Relaxed structures from a DFT study of NiCl2 adsorbed on Si-terminated NiSi2(111)

They can include metastable forms and reference structures, such as a clean host or a free molecule. Learned potentials proposed many of the starting structures, and made any amorphous part.

A slab (Cl2Ni37Si72), relaxed in rev-vdW-DF2 with the first 54 atoms held:
111
Lattice="11.5344 0 0 -5.7672 9.9891 0 0 0 27.5" pbc="T T F"
Si 0 2.22 6
Si 3.845 2.22 6
Si 7.69 2.22 6
Si -1.922 5.55 6
Si 1.922 5.55 6
Si 5.767 5.55 6
Si -3.845 8.879 6
Si 0 8.879 6
Si 3.845 8.879 6
Ni 1.922 1.11 6.785
Ni 5.767 1.11 6.785
Ni 9.612 1.11 6.785
Ni 0 4.44 6.785
Ni 3.845 4.44 6.785
Ni 7.69 4.44 6.785
Ni -1.922 7.769 6.785
Ni 1.922 7.769 6.785
Ni 5.767 7.769 6.785
Si 0 0 7.57
Si 3.845 0 7.57
Si 7.69 0 7.57
Si -1.922 3.33 7.57
Si 1.922 3.33 7.57
Si 5.767 3.33 7.57
Si -3.845 6.659 7.57
Si 0 6.659 7.57
Si 3.845 6.659 7.57
Si 1.922 1.11 9.139
Si 5.767 1.11 9.139
Si 9.612 1.11 9.139
Si 0 4.44 9.139
Si 3.845 4.44 9.139
Si 7.69 4.44 9.139
Si -1.922 7.769 9.139
Si 1.922 7.769 9.139
Si 5.767 7.769 9.139
Ni 0 0 9.924
Ni 3.845 0 9.924
Ni 7.69 0 9.924
Ni -1.922 3.33 9.924
Ni 1.922 3.33 9.924
Ni 5.767 3.33 9.924
Ni -3.845 6.659 9.924
Ni 0 6.659 9.924
Ni 3.845 6.659 9.924
Si 0 2.22 10.709
Si 3.845 2.22 10.709
Si 7.69 2.22 10.709
Si -1.922 5.55 10.709
Si 1.922 5.55 10.709
Si 5.767 5.55 10.709
Si -3.845 8.879 10.709
Si 0 8.879 10.709
Si 3.845 8.879 10.709
Si -1.891 3.31 12.283
Si 1.945 3.304 12.275
Si 5.806 3.304 12.275
Si -3.803 6.65 12.269
Si 0.021 6.652 12.269
Si 3.876 6.655 12.272
Si -1.891 9.948 12.273
Si -5.738 9.971 12.283
Si 1.956 9.973 12.284
Ni 3.877 2.16 13.021
Ni 1.933 5.547 13.025
Ni 5.822 5.547 13.025
Ni 0.032 2.2 13.07
Ni 7.724 2.202 13.07
Ni -1.888 5.532 13.072
Ni -3.817 8.858 13.086
Ni 0.042 8.859 13.086
Ni 3.878 8.861 13.074
Si 3.879 4.41 13.699
Si 1.956 1.092 13.88
Si 5.805 1.093 13.876
Si 9.647 1.088 13.877
Si 0.039 4.421 13.867
Si 7.723 4.421 13.865
Si 1.964 7.743 13.886
Si 5.797 7.744 13.885
Si -1.887 7.75 13.878
Si 3.901 2.139 15.413
Si 1.972 5.534 15.406
Si 5.831 5.537 15.405
Si 0.05 2.19 15.477
Si 7.752 2.19 15.476
Si -1.868 5.513 15.459
Si 3.901 8.835 15.481
Si -3.799 8.853 15.479
Si 0.066 8.851 15.478
Ni 3.905 4.374 15.879
Ni 1.974 1.1 16.196
Ni 5.83 1.097 16.192
Ni 9.669 1.076 16.178
Ni 0.072 4.409 16.176
Ni 7.729 4.409 16.175
Ni -1.867 7.742 16.185
Ni 2.002 7.718 16.209
Ni 5.801 7.719 16.209
Si -1.867 3.309 16.915
Si -3.801 6.616 16.899
Si 0.065 6.617 16.897
Si -5.712 9.958 16.913
Si -1.867 9.981 16.926
Si 1.975 9.955 16.912
Si 2.045 3.368 17.003
Si 5.752 3.366 16.993
Si 3.896 6.425 17.003
Ni 3.879 4.375 18.231
Cl 5.759 3.42 19.238
Cl 2.021 3.419 19.256

A slab (Cl2Ni37Si72), relaxed in rev-vdW-DF2 with the first 54 atoms held:
111
Lattice="11.5344 0 0 -5.7672 9.9891 0 0 0 27.5" pbc="T T F"
Si 0 2.22 6
Si 3.845 2.22 6
Si 7.69 2.22 6
Si -1.922 5.55 6
Si 1.922 5.55 6
Si 5.767 5.55 6
Si -3.845 8.879 6
Si 0 8.879 6
Si 3.845 8.879 6
Ni 1.922 1.11 6.785
Ni 5.767 1.11 6.785
Ni 9.612 1.11 6.785
Ni 0 4.44 6.785
Ni 3.845 4.44 6.785
Ni 7.69 4.44 6.785
Ni -1.922 7.769 6.785
Ni 1.922 7.769 6.785
Ni 5.767 7.769 6.785
Si 0 0 7.57
Si 3.845 0 7.57
Si 7.69 0 7.57
Si -1.922 3.33 7.57
Si 1.922 3.33 7.57
Si 5.767 3.33 7.57
Si -3.845 6.659 7.57
Si 0 6.659 7.57
Si 3.845 6.659 7.57
Si 1.922 1.11 9.139
Si 5.767 1.11 9.139
Si 9.612 1.11 9.139
Si 0 4.44 9.139
Si 3.845 4.44 9.139
Si 7.69 4.44 9.139
Si -1.922 7.769 9.139
Si 1.922 7.769 9.139
Si 5.767 7.769 9.139
Ni 0 0 9.924
Ni 3.845 0 9.924
Ni 7.69 0 9.924
Ni -1.922 3.33 9.924
Ni 1.922 3.33 9.924
Ni 5.767 3.33 9.924
Ni -3.845 6.659 9.924
Ni 0 6.659 9.924
Ni 3.845 6.659 9.924
Si 0 2.22 10.709
Si 3.845 2.22 10.709
Si 7.69 2.22 10.709
Si -1.922 5.55 10.709
Si 1.922 5.55 10.709
Si 5.767 5.55 10.709
Si -3.845 8.879 10.709
Si 0 8.879 10.709
Si 3.845 8.879 10.709
Si -1.889 3.311 12.28
Si 1.95 3.305 12.275
Si 5.803 3.306 12.278
Si 0.026 6.649 12.266
Si -3.807 6.651 12.27
Si 3.879 6.651 12.273
Si -5.738 9.97 12.281
Si -1.895 9.955 12.273
Si 1.956 9.97 12.282
Ni 3.875 2.171 13.037
Ni 1.943 5.542 13.029
Ni 5.818 5.544 13.039
Ni 0.033 2.2 13.066
Ni 7.725 2.2 13.065
Ni -1.887 5.535 13.063
Ni -3.818 8.859 13.085
Ni 0.035 8.858 13.074
Ni 3.878 8.859 13.072
Si 3.882 4.41 13.745
Si 7.729 4.421 13.85
Si 1.954 1.092 13.88
Si 5.805 1.089 13.862
Si 9.65 1.085 13.869
Si 0.041 4.422 13.856
Si 1.96 7.742 13.869
Si 5.796 7.747 13.887
Si -1.888 7.751 13.872
Si 3.894 2.141 15.432
Si -1.854 5.519 15.444
Si 1.998 5.517 15.408
Si 5.847 5.545 15.424
Si 0.048 2.188 15.468
Si 7.763 2.181 15.464
Si 0.063 8.841 15.46
Si 3.899 8.835 15.476
Si -3.803 8.855 15.478
Ni 3.96 4.364 15.954
Ni 7.76 4.408 16.147
Ni 1.968 1.103 16.196
Ni 5.835 1.075 16.167
Ni 9.67 1.073 16.175
Ni 0.076 4.41 16.161
Ni -1.871 7.743 16.181
Ni 1.995 7.715 16.183
Ni 5.797 7.724 16.213
Si -1.854 3.308 16.907
Si 5.807 3.321 16.901
Si -3.797 6.613 16.899
Si 0.065 6.616 16.884
Si 1.978 9.944 16.903
Si -5.713 9.958 16.917
Si -1.866 9.978 16.921
Si 2.011 3.375 17.012
Si 3.865 6.466 17.002
Ni 3.543 4.562 18.282
Cl 5.682 3.516 19.061
Cl 2.022 3.268 19.326

A slab (Cl2Ni37Si72), relaxed in rev-vdW-DF2 with the first 54 atoms held:
111
Lattice="11.5344 0 0 -5.7672 9.9891 0 0 0 27.5" pbc="T T F"
Si 0 2.22 6
Si 3.845 2.22 6
Si 7.69 2.22 6
Si -1.922 5.55 6
Si 1.922 5.55 6
Si 5.767 5.55 6
Si -3.845 8.879 6
Si 0 8.879 6
Si 3.845 8.879 6
Ni 1.922 1.11 6.785
Ni 5.767 1.11 6.785
Ni 9.612 1.11 6.785
Ni 0 4.44 6.785
Ni 3.845 4.44 6.785
Ni 7.69 4.44 6.785
Ni -1.922 7.769 6.785
Ni 1.922 7.769 6.785
Ni 5.767 7.769 6.785
Si 0 0 7.57
Si 3.845 0 7.57
Si 7.69 0 7.57
Si -1.922 3.33 7.57
Si 1.922 3.33 7.57
Si 5.767 3.33 7.57
Si -3.845 6.659 7.57
Si 0 6.659 7.57
Si 3.845 6.659 7.57
Si 1.922 1.11 9.139
Si 5.767 1.11 9.139
Si 9.612 1.11 9.139
Si 0 4.44 9.139
Si 3.845 4.44 9.139
Si 7.69 4.44 9.139
Si -1.922 7.769 9.139
Si 1.922 7.769 9.139
Si 5.767 7.769 9.139
Ni 0 0 9.924
Ni 3.845 0 9.924
Ni 7.69 0 9.924
Ni -1.922 3.33 9.924
Ni 1.922 3.33 9.924
Ni 5.767 3.33 9.924
Ni -3.845 6.659 9.924
Ni 0 6.659 9.924
Ni 3.845 6.659 9.924
Si 0 2.22 10.709
Si 3.845 2.22 10.709
Si 7.69 2.22 10.709
Si -1.922 5.55 10.709
Si 1.922 5.55 10.709
Si 5.767 5.55 10.709
Si -3.845 8.879 10.709
Si 0 8.879 10.709
Si 3.845 8.879 10.709
Si -1.894 3.312 12.28
Si 1.958 3.308 12.27
Si 5.784 3.303 12.278
Si -3.814 6.636 12.28
Si 0.024 6.637 12.283
Si 3.879 6.64 12.277
Si -5.714 9.984 12.274
Si -1.892 9.975 12.269
Si 1.952 9.974 12.276
Ni 1.958 5.516 13.049
Ni 0.022 8.867 13.049
Ni 3.904 8.877 13.029
Ni 0.046 2.215 13.063
Ni 3.865 2.191 13.097
Ni 7.709 2.198 13.052
Ni -1.892 5.527 13.064
Ni 5.79 5.519 13.052
Ni -3.793 8.861 13.06
Si 9.651 1.103 13.825
Si 5.815 7.746 13.821
Si 1.966 7.754 13.76
Si 1.941 1.077 13.917
Si 5.798 1.087 13.883
Si 0.039 4.425 13.881
Si 3.876 4.415 13.881
Si 7.717 4.415 13.86
Si -1.879 7.746 13.881
Si 7.727 2.183 15.446
Si 1.987 5.506 15.445
Si 5.81 5.506 15.446
Si 0.049 8.863 15.444
Si 3.915 8.857 15.415
Si 0.05 2.209 15.462
Si 3.859 2.167 15.493
Si -1.894 5.502 15.461
Si -3.775 8.834 15.46
Ni 1.978 7.739 15.985
Ni 9.657 1.104 16.102
Ni 5.84 7.716 16.097
Ni 1.924 1.047 16.246
Ni 5.805 1.07 16.197
Ni 0.052 4.437 16.189
Ni 3.885 4.399 16.196
Ni 7.724 4.396 16.166
Ni -1.844 7.72 16.188
Si -1.872 3.295 16.909
Si 1.948 3.296 16.933
Si 5.814 3.294 16.888
Si -3.797 6.629 16.909
Si 0.117 6.665 16.924
Si 3.871 6.681 16.921
Si -1.885 9.933 16.934
Si 2.004 9.91 16.923
Si 5.694 9.882 17.003
Ni 2.807 8.22 18.299
Cl 0.786 7.053 19.015
Cl 4.604 9.258 19.115

A slab (Cl2Ni37Si72), relaxed in rev-vdW-DF2 with the first 54 atoms held:
111
Lattice="11.5344 0 0 -5.7672 9.9891 0 0 0 27.5" pbc="T T F"
Si 0 2.22 6
Si 3.845 2.22 6
Si 7.69 2.22 6
Si -1.922 5.55 6
Si 1.922 5.55 6
Si 5.767 5.55 6
Si -3.845 8.879 6
Si 0 8.879 6
Si 3.845 8.879 6
Ni 1.922 1.11 6.785
Ni 5.767 1.11 6.785
Ni 9.612 1.11 6.785
Ni 0 4.44 6.785
Ni 3.845 4.44 6.785
Ni 7.69 4.44 6.785
Ni -1.922 7.769 6.785
Ni 1.922 7.769 6.785
Ni 5.767 7.769 6.785
Si 0 0 7.57
Si 3.845 0 7.57
Si 7.69 0 7.57
Si -1.922 3.33 7.57
Si 1.922 3.33 7.57
Si 5.767 3.33 7.57
Si -3.845 6.659 7.57
Si 0 6.659 7.57
Si 3.845 6.659 7.57
Si 1.922 1.11 9.139
Si 5.767 1.11 9.139
Si 9.612 1.11 9.139
Si 0 4.44 9.139
Si 3.845 4.44 9.139
Si 7.69 4.44 9.139
Si -1.922 7.769 9.139
Si 1.922 7.769 9.139
Si 5.767 7.769 9.139
Ni 0 0 9.924
Ni 3.845 0 9.924
Ni 7.69 0 9.924
Ni -1.922 3.33 9.924
Ni 1.922 3.33 9.924
Ni 5.767 3.33 9.924
Ni -3.845 6.659 9.924
Ni 0 6.659 9.924
Ni 3.845 6.659 9.924
Si 0 2.22 10.709
Si 3.845 2.22 10.709
Si 7.69 2.22 10.709
Si -1.922 5.55 10.709
Si 1.922 5.55 10.709
Si 5.767 5.55 10.709
Si -3.845 8.879 10.709
Si 0 8.879 10.709
Si 3.845 8.879 10.709
Si -1.876 3.303 12.278
Si 1.95 3.308 12.269
Si 5.803 3.312 12.28
Si -3.812 6.637 12.28
Si 0.03 6.637 12.277
Si 3.885 6.636 12.283
Si -5.734 9.976 12.269
Si -1.91 9.982 12.272
Si 1.957 9.974 12.277
Ni 1.956 5.514 13.047
Ni 0.01 8.873 13.028
Ni 3.892 8.868 13.047
Ni 0.05 2.191 13.099
Ni 3.868 2.213 13.061
Ni 7.738 2.197 13.054
Ni -1.879 5.519 13.054
Ni 5.806 5.527 13.065
Ni -3.827 8.862 13.061
Si 5.798 1.101 13.823
Si -1.899 7.747 13.823
Si 1.951 7.753 13.76
Si 1.979 1.077 13.918
Si 9.654 1.086 13.883
Si 0.042 4.415 13.883
Si 3.88 4.424 13.879
Si 7.734 4.414 13.863
Si 5.798 7.747 13.879
Si 7.759 2.184 15.447
Si -1.857 5.507 15.447
Si 1.967 5.506 15.444
Si 0.039 8.857 15.412
Si 3.905 8.863 15.444
Si 0.091 2.167 15.495
Si 3.902 2.21 15.461
Si 5.848 5.503 15.464
Si -3.808 8.835 15.461
Ni 1.976 7.739 15.986
Ni 5.829 1.104 16.098
Ni -1.886 7.719 16.098
Ni 2.029 1.049 16.246
Ni 9.681 1.07 16.199
Ni 0.069 4.4 16.199
Ni 3.903 4.438 16.186
Ni 7.764 4.397 16.169
Ni 5.798 7.72 16.186
Si -1.863 3.295 16.89
Si 2.005 3.297 16.935
Si 5.821 3.293 16.911
Si -3.786 6.631 16.911
Si 0.081 6.682 16.919
Si 3.834 6.665 16.927
Si -5.698 9.934 16.935
Si 1.943 9.908 16.919
Si -1.741 9.884 17.001
Ni 1.132 8.226 18.294
Cl 3.171 7.048 19.017
Cl -0.659 9.26 19.122

A slab (Cl2Ni37Si72), relaxed in rev-vdW-DF2 with the first 54 atoms held:
111
Lattice="11.5344 0 0 -5.7672 9.9891 0 0 0 27.5" pbc="T T F"
Si 0 2.22 6
Si 3.845 2.22 6
Si 7.69 2.22 6
Si -1.922 5.55 6
Si 1.922 5.55 6
Si 5.767 5.55 6
Si -3.845 8.879 6
Si 0 8.879 6
Si 3.845 8.879 6
Ni 1.922 1.11 6.785
Ni 5.767 1.11 6.785
Ni 9.612 1.11 6.785
Ni 0 4.44 6.785
Ni 3.845 4.44 6.785
Ni 7.69 4.44 6.785
Ni -1.922 7.769 6.785
Ni 1.922 7.769 6.785
Ni 5.767 7.769 6.785
Si 0 0 7.57
Si 3.845 0 7.57
Si 7.69 0 7.57
Si -1.922 3.33 7.57
Si 1.922 3.33 7.57
Si 5.767 3.33 7.57
Si -3.845 6.659 7.57
Si 0 6.659 7.57
Si 3.845 6.659 7.57
Si 1.922 1.11 9.139
Si 5.767 1.11 9.139
Si 9.612 1.11 9.139
Si 0 4.44 9.139
Si 3.845 4.44 9.139
Si 7.69 4.44 9.139
Si -1.922 7.769 9.139
Si 1.922 7.769 9.139
Si 5.767 7.769 9.139
Ni 0 0 9.924
Ni 3.845 0 9.924
Ni 7.69 0 9.924
Ni -1.922 3.33 9.924
Ni 1.922 3.33 9.924
Ni 5.767 3.33 9.924
Ni -3.845 6.659 9.924
Ni 0 6.659 9.924
Ni 3.845 6.659 9.924
Si 0 2.22 10.709
Si 3.845 2.22 10.709
Si 7.69 2.22 10.709
Si -1.922 5.55 10.709
Si 1.922 5.55 10.709
Si 5.767 5.55 10.709
Si -3.845 8.879 10.709
Si 0 8.879 10.709
Si 3.845 8.879 10.709
Si -1.893 3.311 12.281
Si 1.95 3.296 12.273
Si 5.801 3.311 12.282
Si -3.812 6.64 12.28
Si 0.027 6.635 12.275
Si 3.881 6.636 12.278
Si -5.729 9.98 12.27
Si -1.896 9.979 12.265
Si 1.957 9.98 12.273
Ni 1.953 5.501 13.038
Ni 0.021 8.871 13.029
Ni 3.896 8.874 13.04
Ni 0.027 2.2 13.086
Ni 3.88 2.199 13.073
Ni 7.723 2.199 13.072
Ni -1.889 5.529 13.066
Ni 5.803 5.53 13.065
Ni -3.808 8.865 13.062
Si 1.96 7.74 13.747
Si 5.807 7.751 13.849
Si 1.957 1.091 13.872
Si 5.805 1.082 13.868
Si 9.641 1.088 13.887
Si 0.032 4.422 13.88
Si 3.883 4.419 13.862
Si 7.728 4.415 13.869
Si -1.881 7.751 13.856
Si 1.972 5.471 15.434
Si -3.775 8.849 15.444
Si 0.076 8.847 15.408
Si 3.925 8.874 15.425
Si 0.042 2.196 15.479
Si 3.909 2.182 15.46
Si 7.745 2.176 15.476
Si -1.874 5.518 15.468
Si 5.842 5.511 15.464
Ni 2.037 7.695 15.957
Ni 5.839 7.737 16.145
Ni 1.975 1.084 16.181
Ni 5.84 1.056 16.182
Ni 9.643 1.065 16.213
Ni 0.047 4.433 16.197
Ni 3.914 4.404 16.166
Ni 7.748 4.402 16.175
Ni -1.845 7.739 16.161
Si -1.868 3.299 16.917
Si 1.98 3.319 16.921
Si 5.823 3.284 16.902
Si -3.775 6.638 16.907
Si 3.888 6.651 16.898
Si -5.718 9.943 16.899
Si -1.857 9.946 16.884
Si 0.088 6.705 17.012
Si 1.942 9.798 17.003
Ni 1.616 7.898 18.285
Cl 3.762 6.859 19.056
Cl 0.101 6.602 19.328
